Relaxed surfaces of Pd5Sb (C2/m)

Miller indices refer to the conventional cell with roughly a = 5.7 Å, b = 7.9 Å, c = 8.6 Å, beta = 96.0°. A slab's termination, or an adsorbate's site, needn't be the most stable one. Unless it was free, the lattice is the bulk crystal's, which may come from another functional.

A (110) slab (30 Pd and 6 Sb atoms), relaxed in r2SCAN:
36
Lattice="4.8475 0 0 -0.4286 8.563 0 0 0 26.1639" pbc="T T F"
Pd 0.179 0.304 7.258
Sb 2.282 1.9 7.257
Pd 4.648 3.171 7.271
Pd 2.192 4.631 7.414
Pd -0.23 6.024 7.409
Pd 2.172 7.53 7.59
Pd 3.738 1.452 9.385
Pd 1.359 2.948 9.572
Pd 3.814 4.319 9.642
Sb 3.699 6.983 9.64
Pd 1.331 0.078 9.842
Pd 1.329 5.8 9.764
Pd 3.11 8.492 11.737
Pd 3.106 2.79 11.811
Sb 0.721 1.616 11.875
Pd 0.647 4.282 11.964
Pd 3.094 5.642 11.988
Pd 0.687 7.161 12.225
Pd 2.229 1.084 13.939
Pd 4.67 2.603 14.176
Pd 2.269 3.963 14.2
Sb 2.196 6.63 14.289
Pd -0.19 5.455 14.353
Pd 4.226 8.316 14.427
Pd 1.586 8.167 16.321
Pd 1.588 2.445 16.4
Sb 4.066 1.262 16.524
Pd 3.951 3.926 16.522
Pd 1.558 5.297 16.592
Pd 4.026 6.793 16.779
Pd 0.745 0.715 18.574
Pd 3.147 2.221 18.755
Pd 0.725 3.614 18.75
Pd 3.117 5.074 18.893
Sb 0.635 6.345 18.907
Pd 2.737 7.942 18.905

A (023) slab (50 Pd and 10 Sb atoms), relaxed in r2SCAN:
60
Lattice="5.695 0 0 2.1179 14.5425 0 0 0 23.9093" pbc="T T F"
Pd 2.858 1.926 7.246
Sb 6.562 13.696 7.246
Pd 3.908 8.892 7.286
Pd 2.463 11.43 7.321
Pd 1.048 4.082 7.37
Pd 2.516 6.477 7.403
Pd 5.398 6.56 7.379
Pd 6.791 8.952 7.429
Pd 5.333 11.314 7.404
Pd 5.708 1.47 7.494
Sb 4.042 4.258 7.482
Pd 3.975 13.873 7.552
Sb 3.749 10.398 9.4
Pd 2.113 13.204 9.513
Pd 3.847 0.787 9.561
Pd 5.306 8.185 9.623
Pd 5.345 3.249 9.664
Pd 2.503 3.322 9.65
Pd 1.05 5.67 9.651
Pd 3.938 5.729 9.708
Pd 2.467 8.079 9.692
Sb 1.22 0.997 9.797
Pd 6.875 10.601 9.775
Pd 4.969 12.696 9.869
Pd 4.944 10.046 11.749
Sb 6.574 7.241 11.76
Pd 5.348 0.133 11.909
Pd 3.895 2.476 11.893
Pd 2.479 4.97 11.944
Pd 3.1 12.136 11.883
Pd 2.486 0.048 11.966
Pd 1.071 2.542 12.016
Pd 5.312 4.885 12
Pd 3.983 7.425 12.026
Sb 6.204 12.32 12.149
Pd 2.14 9.515 12.161
Pd 2.114 6.865 14.04
Sb 3.746 4.021 14.113
Pd 5.903 8.959 14.134
Pd 5.315 1.769 14.245
Pd 4.616 11.482 14.217
Pd 3.145 13.832 14.201
Pd 2.462 1.696 14.259
Pd 1.119 4.231 14.348
Pd 1.777 11.376 14.286
Pd 6.034 13.891 14.259
Pd 4.97 6.357 14.396
Sb 3.334 9.162 14.51
Sb 0.923 0.761 16.428
Pd 4.952 3.548 16.415
Pd 3.108 5.687 16.357
Pd 3.917 0.936 16.539
Pd 1.75 8.247 16.505
Pd 5.988 10.609 16.48
Pd 7.38 13.001 16.53
Pd 4.567 13.083 16.506
Pd 4.62 8.13 16.589
Pd 3.176 10.668 16.624
Pd 2.107 3.092 16.664
Sb 6.216 5.865 16.664

A (130) slab (50 Pd and 10 Sb atoms), relaxed in r2SCAN:
60
Lattice="8.5737 0 0 0.7269 9.372 0 0 0 25.0161" pbc="T T F"
Sb 2.024 4.017 7.195
Pd 4.722 3.828 7.295
Pd 7.715 3.613 7.445
Pd 6.453 8.473 7.423
Pd 3.556 8.698 7.361
Pd 0.731 8.666 7.53
Pd 1.415 1.672 8.13
Pd 0.485 5.929 8.088
Sb 6.975 1.259 8.231
Pd 3.409 6.046 8.244
Pd 4.324 1.329 8.308
Pd 6.249 5.853 8.319
Sb 2.267 8.12 9.535
Pd 3.109 3.497 9.553
Pd 4.97 8.013 9.615
Pd 5.976 3.302 9.653
Pd 7.834 7.768 9.735
Pd 0.281 3.548 9.905
Pd 8.537 0.725 10.364
Pd 2.836 0.888 10.577
Pd 1.719 5.831 10.597
Pd 5.706 0.706 10.681
Pd 4.589 5.5 10.707
Sb 7.24 5.451 10.727
Pd 4.496 2.885 11.944
Sb 1.844 2.986 11.921
Pd 3.353 7.741 11.935
Pd 6.189 7.54 12.034
Pd 7.359 2.602 12.091
Pd 9.068 7.762 12.223
Pd 8.806 4.894 12.793
Pd 1.215 0.682 12.925
Pd 3.111 5.116 12.982
Sb 6.73 0.298 13.095
Pd 4.078 0.399 13.072
Pd 5.947 4.916 13.081
Pd 2.867 2.578 14.335
Sb 2.06 7.205 14.289
Pd 4.712 7.157 14.309
Pd 5.737 2.396 14.44
Pd 7.581 6.825 14.419
Pd 8.61 2.56 14.652
Pd 9.02 9.108 15.112
Pd 1.466 4.888 15.281
Pd 4.331 4.643 15.401
Pd 3.324 9.354 15.363
Sb 7.034 4.536 15.481
Pd 6.192 9.159 15.463
Pd 4.249 1.955 16.708
Pd 3.051 6.803 16.698
Sb 1.599 2.025 16.785
Pd 5.892 6.61 16.772
Pd 7.158 1.613 16.886
Pd 8.816 6.727 16.928
Pd 8.57 3.99 17.486
Pd 2.848 4.183 17.593
Pd 1.585 9.043 17.571
Pd 5.745 3.958 17.656
Pd 4.579 8.828 17.721
Sb 7.276 8.639 17.821

A (110) slab (30 Pd and 6 Sb atoms), relaxed in r2SCAN:
36
Lattice="4.8475 0 0 -0.4286 8.563 0 0 0 26.3554" pbc="T T F"
Pd 3.841 1.475 7.344
Pd 1.418 2.9 7.415
Pd 3.839 4.271 7.467
Sb 3.721 6.971 7.481
Pd 1.462 0.021 7.613
Pd 1.356 5.748 7.554
Sb 0.699 1.591 9.604
Pd 3.087 8.456 9.601
Pd 3.097 2.789 9.667
Pd 0.645 4.258 9.777
Pd 3.085 5.615 9.78
Pd 0.658 7.143 10.002
Pd 2.198 1.105 11.735
Pd 4.669 2.598 11.99
Pd 2.271 3.97 12.022
Pd -0.202 5.459 12.141
Sb 2.187 6.644 12.058
Pd 4.224 8.299 12.239
Pd 1.61 8.191 14.117
Pd 1.617 2.469 14.214
Sb 4.075 1.283 14.297
Pd 3.991 3.957 14.333
Pd 1.593 5.33 14.366
Pd 4.065 6.822 14.621
Pd 0.757 0.785 16.354
Pd 3.177 2.312 16.576
Pd 0.77 3.669 16.579
Pd 3.165 5.138 16.688
Sb 0.715 6.336 16.752
Pd 2.746 8.034 16.755
Pd -0.048 7.906 18.743
Pd 0.058 2.179 18.801
Sb 2.541 0.956 18.875
Pd 2.423 3.656 18.889
Pd -0.004 5.028 18.941
Pd 2.421 6.453 19.011

A (001) slab (20 Pd and 4 Sb atoms), relaxed in r2SCAN with the first 11 atoms held:
24
Lattice="4.8475 0 0 -1.5021 4.6088 0 0 0 30.0635" pbc="T T F"
Pd 0.639 0.88 11.486
Pd 3.091 0.802 12.836
Pd -0.196 3.187 12.836
Sb 2.198 3.029 14.005
Pd 0.684 0.943 14.381
Pd 3.1 0.367 15.683
Pd -0.612 3.061 15.683
Pd 1.804 2.485 16.984
Sb 0.29 0.399 17.361
Pd 2.684 0.241 18.529
Pd -0.603 2.626 18.529
Pd 3.431 0.953 7.3
Pd -0.158 3.558 7.3
Pd 2.264 3.12 8.548
Sb 0.734 1.011 8.732
Pd 3.099 0.833 10.033
Pd -0.168 3.204 10.033
Pd 2.279 3.139 11.368
Pd 1.853 2.553 19.888
Pd 0.207 0.285 20.009
Pd 2.64 0.246 21.389
Pd -0.584 2.586 21.389
Sb 1.843 2.539 22.557
Pd 0.214 0.295 22.746

A (22-1) slab (50 Pd and 10 Sb atoms), relaxed in r2SCAN:
60
Lattice="4.8475 0 0 2.4882 17.4257 0 0 0 25.1945" pbc="T T F"
Pd 3.923 17.093 7.327
Sb 6.632 15.501 7.495
Pd 5.495 7.22 7.643
Pd 3.119 5.761 7.797
Pd 4.257 14.383 7.891
Pd 0.698 4.481 8.092
Pd 1.877 12.943 8.163
Pd 3.17 3.015 8.317
Pd 4.275 11.644 8.465
Sb 0.799 1.894 8.554
Pd 1.812 10.209 8.667
Pd 3.636 0.233 8.961
Pd 4.281 8.993 9.385
Sb 2.22 7.381 9.641
Pd 3.654 16.46 9.92
Pd 6.043 14.935 10.046
Pd 4.674 6.225 10.089
Pd 2.313 4.752 10.327
Pd 3.579 13.608 10.414
Pd 4.7 3.399 10.619
Pd 6.026 12.141 10.649
Pd 2.217 1.837 10.771
Sb 3.617 11.009 10.946
Pd 1.604 9.349 11.302
Pd 4.664 0.713 11.655
Sb 5.143 16.489 12.03
Pd 4.044 8.184 12.095
Pd 1.593 6.664 12.229
Pd 2.736 15.386 12.395
Pd 3.98 5.333 12.561
Pd 5.199 13.906 12.634
Pd 1.596 3.853 12.8
Pd 2.738 12.575 12.965
Pd 5.135 11.055 13.1
Sb 4.036 2.75 13.164
Pd 2.027 1.1 13.539
Pd 2.727 9.89 13.892
Sb 5.562 8.23 14.248
Pd 6.962 17.402 14.424
Pd 3.153 7.098 14.545
Pd 4.479 15.84 14.576
Pd 5.6 5.631 14.78
Pd 6.866 14.487 14.867
Pd 3.136 4.304 15.148
Pd 4.505 13.014 15.105
Pd 0.678 2.779 15.275
Sb 2.111 11.858 15.553
Pd 4.898 10.246 15.809
Pd 3.055 1.58 16.233
Pd 2.519 9.03 16.527
Sb 3.532 17.345 16.64
Pd 4.904 7.595 16.729
Pd 6.009 16.224 16.877
Pd 2.455 6.296 17.031
Pd 3.634 14.758 17.103
Pd 4.922 4.856 17.304
Pd 6.06 13.478 17.398
Pd 3.683 12.019 17.551
Sb 2.547 3.738 17.7
Pd 0.408 2.146 17.867

A (20-3) slab (50 Pd and 10 Sb atoms), relaxed in r2SCAN:
60
Lattice="7.8459 0 0 -3.923 11.5766 0 0 0 23.1448" pbc="T T F"
Sb 3.923 4 7.263
Pd 2.373 1.886 7.421
Pd 5.473 1.886 7.421
Pd 0 3.316 7.39
Pd -1.877 5.699 7.359
Pd 1.877 5.699 7.359
Pd 0 7.819 7.432
Pd 0 0.29 7.547
Pd 3.923 7.65 7.462
Pd -2.056 9.697 7.496
Pd 2.056 9.697 7.496
Sb 0 11.295 7.492
Pd 3.923 5.553 9.323
Sb 0 5.853 9.251
Pd -2.008 7.647 9.419
Pd 2.008 7.647 9.419
Pd 2.034 0.046 9.527
Pd 5.812 0.046 9.527
Pd 1.727 3.844 9.508
Pd 6.119 3.844 9.508
Pd 0 9.587 9.534
Pd 3.923 9.706 9.456
Sb 0 1.801 9.629
Pd 3.923 2.148 9.683
Pd 0 7.373 11.416
Sb 3.923 7.833 11.367
Pd -1.885 9.572 11.51
Pd 1.885 9.572 11.51
Pd 3.923 0.036 11.573
Pd 1.885 1.958 11.634
Pd 5.961 1.958 11.634
Pd 2.284 5.765 11.572
Pd 5.562 5.765 11.572
Pd 3.923 11.494 11.572
Pd 0 4.157 11.729
Sb 3.923 3.697 11.778
Pd 3.923 9.383 13.462
Sb 0 9.729 13.516
Pd 0 1.943 13.611
Pd -1.727 7.687 13.637
Pd 1.727 7.687 13.637
Pd -2.034 11.484 13.617
Pd 2.034 11.484 13.617
Pd 3.923 1.825 13.689
Pd 2.008 3.884 13.725
Pd 5.838 3.884 13.725
Pd 3.923 5.978 13.822
Sb 0 5.678 13.894
Pd 2.056 1.833 15.649
Pd 5.79 1.833 15.649
Pd 0 11.24 15.598
Sb 0 0.236 15.653
Pd 0 3.712 15.713
Pd 3.923 3.881 15.683
Pd -2.373 9.644 15.724
Pd 2.373 9.644 15.724
Pd -1.877 5.832 15.786
Pd 1.877 5.832 15.786
Pd 0 8.215 15.755
Sb 3.923 7.531 15.882

A (113) slab (50 Pd and 10 Sb atoms), relaxed in r2SCAN:
60
Lattice="4.8475 0 0 -0.7696 16.7578 0 0 0 24.898" pbc="T T F"
Pd 1.131 14.535 7.315
Pd 2.691 0.478 7.437
Pd 3.327 3.136 7.406
Pd 4.373 8.772 7.405
Sb 0.381 11.966 7.368
Pd 4.214 5.971 7.682
Sb 0.924 3.93 7.905
Pd 1.766 7.177 8.153
Pd 1.927 9.973 8.176
Pd 0.294 1.284 8.336
Pd 2.829 12.623 8.31
Pd 3.558 15.271 8.265
Pd -0.486 10.633 9.521
Pd 2.734 4.815 9.617
Sb 3.68 7.965 9.693
Pd 0.338 13.338 9.659
Pd 1.014 15.987 9.673
Pd 2.642 1.97 9.856
Pd 0.196 3.228 10.412
Pd 0.365 6.006 10.426
Sb 3.42 16.751 10.47
Pd 1.246 8.691 10.619
Pd 1.977 11.342 10.67
Pd 2.788 14.1 10.748
Pd 2.816 6.627 11.822
Pd 3.645 9.386 11.948
Pd 1.307 0.81 11.998
Sb 2.158 3.948 12.002
Pd -0.495 12.057 11.991
Pd 0.342 14.754 12.206
Pd 3.736 2.004 12.692
Pd 4.572 4.701 12.907
Pd 0.432 7.372 12.95
Sb 1.92 12.81 12.896
Pd 2.771 15.948 12.9
Pd 1.261 10.131 13.076
Pd 1.29 2.657 14.15
Pd 2.101 5.416 14.228
Pd 2.832 8.067 14.279
Sb 0.657 0.007 14.428
Pd 3.713 10.752 14.472
Pd 3.881 13.53 14.486
Pd 1.436 14.788 15.042
Pd 3.064 0.771 15.225
Pd 3.74 3.42 15.239
Sb 0.398 8.792 15.205
Pd 1.344 11.943 15.282
Pd 4.564 6.125 15.377
Pd 0.519 1.487 16.633
Pd 1.249 4.135 16.588
Pd 3.783 15.474 16.562
Pd 2.151 6.784 16.722
Pd 2.312 9.581 16.745
Sb 3.154 12.828 16.993
Pd -0.136 10.787 17.216
Sb 3.696 4.792 17.53
Pd -0.295 7.986 17.493
Pd 0.751 13.622 17.493
Pd 1.387 16.28 17.461
Pd 2.947 2.223 17.584

A (012) slab (60 Pd and 12 Sb atoms), relaxed in r2SCAN with the first 26 atoms held:
72
Lattice="5.695 0 0 -0.7296 17.8665 0 0 0 25.4876" pbc="T T F"
Pd 4.012 13.799 10.845
Pd 4.965 16.435 10.891
Pd 2.118 15.852 11.209
Pd 3.8 0.622 11.256
Sb 1.223 0.802 11.586
Pd 2.501 3.145 11.641
Pd 5.349 3.023 11.708
Pd 1.03 5.452 11.922
Pd 3.935 5.524 12.054
Pd 2.464 7.831 12.335
Pd 5.312 7.952 12.269
Sb 3.742 10.173 12.39
Pd 1.165 10.353 12.72
Pd 2.118 12.99 12.767
Pd 4.965 12.407 13.085
Pd 0.223 15.043 13.131
Sb 3.341 15.223 13.462
Pd 4.619 17.566 13.517
Pd 1.771 17.444 13.583
Pd 3.877 2.006 13.798
Pd 1.088 2.078 13.93
Pd 2.464 4.507 14.144
Pd 5.312 4.386 14.21
Sb 0.895 6.728 14.266
Pd 4.012 6.908 14.596
Pd 4.965 9.544 14.643
Pd -0.009 5.55 7.367
Pd 2.832 5.1 7.566
Pd 3.878 7.672 7.653
Sb 1.196 7.803 7.796
Pd -0.34 10.013 7.976
Pd 2.539 10.112 7.963
Pd 1.049 12.414 8.178
Pd 3.938 12.447 8.322
Pd -0.39 14.902 8.518
Pd 2.479 14.776 8.588
Sb 3.713 17.148 8.686
Pd 1.136 17.262 9.022
Pd 2.87 1.993 9.051
Pd 0.024 1.494 9.332
Pd 1.047 4.068 9.44
Sb 4.127 4.207 9.603
Pd 5.329 6.595 9.844
Pd 2.479 6.526 9.851
Pd 3.883 8.927 10.093
Pd 1.082 8.986 10.175
Pd 2.457 11.421 10.414
Pd -0.383 11.304 10.462
Sb 0.894 13.634 10.48
Pd 2.136 8.967 14.928
Pd 3.057 11.59 14.984
Sb 0.49 11.755 15.363
Pd 4.622 13.973 15.433
Pd 1.763 14.089 15.377
Pd 0.293 16.415 15.649
Pd 3.192 16.477 15.751
Pd 2.448 0.96 16.106
Pd 5.299 1.064 16.085
Sb 3.76 3.301 16.198
Pd 1.093 3.434 16.381
Pd 2.096 6.013 16.513
Pd 4.959 5.541 16.78
Pd 0.277 8.125 16.81
Sb 3.389 8.223 17.131
Pd 1.782 10.474 17.315
Pd 4.608 10.599 17.257
Pd 3.15 12.917 17.513
Pd 0.334 12.963 17.664
Pd 1.737 15.323 17.85
Pd 4.564 15.277 17.869
Sb 0.264 17.553 18.002
Pd 3.188 17.647 18.174

A (221) slab (50 Pd and 10 Sb atoms), relaxed in r2SCAN:
60
Lattice="4.8475 0 0 0.645 18.0396 0 0 0 26.6056" pbc="T T F"
Sb 3.282 12.812 7.276
Pd 0.86 13.954 7.57
Pd 3.262 15.317 8.091
Pd 0.828 16.6 8.48
Pd 0.195 1.269 8.983
Pd 4.858 11.693 9.022
Pd 3.248 17.974 9.014
Pd 2.462 10.278 9.082
Sb 2.372 2.723 9.331
Pd 4.712 3.962 9.652
Pd 2.396 13.054 9.708
Pd 2.256 5.31 10.07
Pd 4.849 14.343 10.139
Pd 4.674 6.652 10.346
Pd 4.648 9.424 10.622
Pd 2.364 15.709 10.664
Pd 2.222 8.037 10.789
Sb 4.724 16.899 10.906
Pd 3.764 1.73 11.356
Sb 1.738 10.989 11.399
Pd 1.336 0.336 11.497
Pd 4.154 12.195 11.693
Pd 1.385 3.133 11.809
Pd 3.818 4.443 12.206
Pd 1.679 13.605 12.314
Pd 1.348 5.85 12.61
Sb 3.695 7.035 12.717
Pd 4.123 14.919 12.724
Pd 0.92 8.589 13.243
Pd 3.353 9.983 13.19
Pd 1.711 16.337 13.416
Pd 4.144 17.731 13.363
Sb 0.724 1.245 13.888
Pd 0.941 11.401 13.881
Pd 3.071 2.431 13.995
Pd 3.385 12.715 14.291
Pd 0.601 3.837 14.399
Pd 3.033 5.147 14.797
Pd 0.91 14.124 14.913
Pd 3.083 7.944 15.109
Pd 0.655 6.55 15.249
Sb 3.326 15.331 15.207
Sb 0.34 9.421 15.699
Pd 2.197 0.244 15.817
Pd 2.7 10.61 15.941
Pd 5.264 16.895 15.983
Pd 4.593 1.628 16.26
Pd 2.163 2.97 16.536
Pd 5.063 11.976 16.467
Pd 2.667 13.266 16.898
Pd 4.555 4.318 16.954
Sb 2.047 5.557 17.274
Pd 2.602 16.042 17.524
Pd 4.224 7.011 17.623
Pd 1.816 8.346 17.592
Pd 5.054 14.627 17.583
Pd 4.236 9.719 18.126
Pd 1.802 11.003 18.515
Pd 4.203 12.366 19.036
Sb 1.782 13.507 19.33

A (111) slab (30 Pd and 6 Sb atoms), relaxed in r2SCAN:
36
Lattice="4.8475 0 0 1.0736 10.0004 0 0 0 26.5921" pbc="T T F"
Sb 3.703 5.757 7.314
Pd 1.292 6.853 7.794
Pd 3.696 8.094 8.546
Pd 2.923 3.053 8.578
Pd 0.473 4.4 8.845
Pd 1.262 9.302 9.131
Pd 2.846 5.619 9.764
Pd 2.59 0.56 9.886
Pd 5.036 1.908 10.024
Pd 5.293 6.798 10.415
Sb 2.201 3.257 11.018
Pd 2.803 8.045 11.169
Pd 4.594 4.38 11.555
Sb 5.154 9.19 11.568
Pd 1.34 0.515 12.448
Pd 2.116 5.644 12.412
Pd 3.772 1.891 12.626
Pd 4.555 6.855 13.058
Pd 1.366 3.145 13.534
Pd 2.149 8.11 13.966
Pd 4.581 9.485 14.144
Pd 3.805 4.357 14.18
Sb 0.767 0.81 15.024
Pd 1.327 5.621 15.037
Pd 3.118 1.956 15.423
Sb 3.72 6.744 15.574
Pd 0.628 3.202 16.177
Pd 0.885 8.092 16.568
Pd 3.331 9.441 16.706
Pd 3.075 4.381 16.828
Pd 4.659 0.699 17.461
Pd 0.601 5.601 17.747
Pd 2.225 1.906 18.047
Pd 2.998 6.947 18.014
Pd 4.629 3.148 18.798
Sb 2.218 4.243 19.278

A (11-1) slab (30 Pd and 6 Sb atoms), relaxed in r2SCAN:
36
Lattice="4.8475 0 0 -1.9307 9.4405 0 0 0 27.079" pbc="T T F"
Pd 0.603 6.797 7.288
Pd 3.091 5.485 7.771
Pd 0.675 4.308 8.365
Pd -0.527 8.978 8.593
Pd 3.148 2.972 8.921
Sb 2.204 7.502 9.169
Sb 0.78 1.937 9.433
Pd -0.196 6.493 9.895
Pd 3.586 0.435 10.151
Pd 2.292 5.141 10.472
Pd -0.163 3.91 11.073
Pd -0.785 8.939 11.322
Pd 2.214 2.431 11.573
Pd 1.606 7.495 11.83
Pd -0.863 6.272 12.508
Pd -0.185 1.545 12.666
Pd 1.599 4.884 13.08
Sb 2.636 0.037 13.381
Sb -0.792 3.886 13.698
Pd -1.686 8.48 13.999
Pd 2.028 2.379 14.413
Pd 0.775 7.092 14.571
Pd 3.154 5.869 15.249
Pd 4.476 1.493 15.506
Pd 0.698 4.425 15.757
Pd 2.006 0.013 16.006
Pd 2.468 8.224 16.607
Pd 3.104 3.488 16.928
Pd 0.108 6.871 17.184
Sb 1.063 1.986 17.646
Sb 2.556 5.862 17.91
Pd 3.543 0.952 18.158
Pd 0.439 4.386 18.486
Pd -0.763 9.056 18.714
Pd 1.669 7.879 19.308
Pd -0.691 6.567 19.791

A (021) slab (30 Pd and 6 Sb atoms), relaxed in r2SCAN:
36
Lattice="5.695 0 0 2.1179 9.4003 0 0 0 23.9116" pbc="T T F"
Pd 3.895 4.558 7.293
Pd 2.453 9.32 7.294
Sb 1.227 4.702 7.368
Pd 5.359 9.312 7.438
Pd 5.623 2.562 8.096
Pd 3.895 7.12 8.318
Pd 6.778 7.157 8.35
Pd 2.785 2.402 8.602
Sb 1.618 0.164 9.483
Pd 5.353 5.089 9.547
Pd 2.526 5.055 9.648
Pd 4.704 0.504 9.687
Pd 0.961 2.845 10.726
Pd 5.312 7.663 10.701
Pd 2.464 7.617 10.804
Sb 4.05 3.141 10.858
Pd 2.823 0.949 11.677
Pd 6.731 5.461 11.907
Pd 3.929 5.576 12.004
Pd 5.72 0.688 12.235
Pd 2.502 3.421 13.107
Sb 6.61 7.896 13.053
Pd 5.348 3.375 13.211
Pd 4.004 8.192 13.186
Pd 3.839 1.133 14.225
Pd 2.439 5.982 14.263
Sb 1.229 1.473 14.428
Pd 5.308 5.948 14.364
Pd 2.181 8.635 15.31
Pd 1.07 3.917 15.594
Pd 3.883 3.88 15.561
Pd 5.037 8.475 15.816
Pd 5.302 1.726 16.473
Sb 3.738 6.336 16.544
Pd 2.513 1.718 16.618
Pd 6.766 6.479 16.619

A (131) slab (50 Pd and 10 Sb atoms), relaxed in r2SCAN:
60
Lattice="9.4002 0 0 3.5618 8.9535 0 0 0 25.7932" pbc="T T F"
Pd 8.97 7.53 7.408
Pd 0.741 0.135 7.823
Pd 6.883 5.69 7.834
Pd 4.962 1.201 8.182
Sb 9.52 2.789 8.217
Pd 11.576 7.196 8.209
Sb 6.684 8.256 8.419
Pd 4.79 3.962 8.608
Pd 7.682 0.957 8.66
Pd 9.508 5.349 8.889
Pd 2.511 2.197 9.086
Pd 4.708 6.705 9.328
Pd 7.383 3.661 9.556
Pd 2.624 4.906 9.924
Pd 9.55 8.194 9.968
Pd 7.358 6.41 10.391
Pd 0.681 0.461 10.466
Sb 5.339 2.199 10.514
Sb 11.922 7.444 10.741
Pd 9.908 3.28 10.803
Pd 3.531 0.257 10.869
Pd 5.24 4.757 11.228
Pd 7.671 1.509 11.417
Pd 9.893 5.968 11.638
Pd 3.108 2.952 11.824
Pd 5.3 7.459 12.148
Pd 7.773 4.228 12.28
Pd 3.098 5.647 12.674
Pd 9.421 8.696 12.657
Sb 1.079 1.482 12.82
Sb 7.659 6.76 12.974
Pd 5.639 2.595 13.119
Pd 12.278 8.499 13.136
Pd 10.364 4.014 13.514
Pd 3.437 0.782 13.645
Pd 5.629 5.29 13.969
Pd 8.244 2.274 14.155
Pd 10.467 6.733 14.376
Pd 3.497 3.485 14.565
Pd 5.206 7.984 14.924
Pd 8.229 4.961 14.99
Sb 6.215 0.798 15.052
Sb 3.398 6.042 15.279
Pd 8.056 7.781 15.327
Pd 1.379 1.831 15.402
Pd 8.587 0.048 15.825
Pd 6.113 3.336 15.869
Pd 10.754 4.58 16.237
Pd 4.029 1.536 16.466
Pd 6.226 6.045 16.707
Pd 8.629 2.893 16.904
Pd 10.455 7.284 17.134
Pd 3.947 4.279 17.185
Sb 5.615 8.94 17.374
Pd 6.562 1.046 17.584
Sb 8.617 5.453 17.576
Pd 3.775 7.041 17.611
Pd 1.854 2.551 17.959
Pd 7.996 8.106 17.971
Pd 9.167 0.711 18.385

A (13-4) slab (70 Pd and 14 Sb atoms), relaxed in r2SCAN:
84
Lattice="9.4002 0 0 1.238 12.5562 0 0 0 25.8489" pbc="T T F"
Pd 7.263 10.435 7.387
Pd 9.33 8.472 7.554
Pd 2.102 6.759 7.733
Pd 4.249 4.858 7.949
Pd 5.969 0.586 7.981
Sb 6.424 3.179 8.135
Sb 9.683 10.995 8.17
Pd 8.728 1.057 8.39
Pd 2.45 9.372 8.353
Pd 4.572 7.518 8.595
Pd 6.698 5.764 8.742
Pd 2.843 12.053 8.826
Pd 4.992 10.196 9.02
Pd 8.764 3.747 9.078
Pd 7.116 8.445 9.234
Pd 1.71 2.239 9.401
Sb 2.065 4.861 9.472
Pd 9.283 6.523 9.463
Sb 4.011 0.165 9.675
Pd 4.458 2.743 9.796
Pd 7.536 11.169 9.954
Pd 9.677 9.235 10.192
Pd 6.898 1.41 10.419
Pd 2.394 7.452 10.423
Pd 4.346 5.436 10.665
Pd 10.149 11.956 10.685
Pd 2.894 10.2 10.938
Pd 6.807 4.122 11.055
Pd 5.042 8.31 11.146
Sb 7.274 6.721 11.225
Sb 9.296 1.99 11.327
Pd 2.059 0.347 11.51
Pd 9.728 4.61 11.518
Pd 5.418 11.015 11.777
Pd 2.667 3.157 11.933
Pd 7.56 9.272 12.025
Pd 4.699 1.188 12.178
Pd 9.596 7.282 12.287
Pd 8.053 11.994 12.488
Pd 2.572 5.858 12.751
Pd 10.178 10.049 12.761
Sb 3.024 8.44 12.896
Sb 5.003 3.753 12.953
Pd 7.249 2.144 13.088
Pd 5.454 6.335 13.098
Pd 9.374 0.199 13.361
Pd 7.831 4.911 13.562
Pd 3.328 11.005 13.67
Pd 0.467 2.921 13.824
Pd 5.36 9.036 13.916
Pd 2.609 1.177 14.072
Pd 7.699 7.583 14.331
Pd 5.967 11.846 14.339
Sb 8.131 10.203 14.522
Sb 0.752 5.471 14.624
Pd 2.984 3.883 14.703
Pd 1.22 8.071 14.794
Pd 5.133 1.993 14.911
Pd 7.278 0.237 15.164
Pd 3.681 6.757 15.184
Pd 5.633 4.74 15.426
Pd 1.129 10.783 15.43
Pd 7.75 2.958 15.657
Pd 0.49 1.023 15.895
Pd 3.569 9.45 16.053
Sb 4.016 12.028 16.174
Pd 8.144 5.67 16.386
Sb 5.962 7.332 16.377
Pd 6.316 9.954 16.448
Pd 0.911 3.748 16.615
Pd 3.035 1.997 16.829
Pd 8.663 8.446 16.771
Pd 5.183 0.139 17.023
Pd 1.328 6.429 17.107
Pd 3.455 4.675 17.254
Pd 5.577 2.821 17.496
Pd 8.699 11.136 17.459
Sb 7.744 1.197 17.679
Sb 1.603 9.014 17.714
Pd 3.778 7.335 17.9
Pd 2.058 11.607 17.868
Pd 5.925 5.434 18.116
Pd 8.097 3.721 18.295
Pd 0.764 1.758 18.462
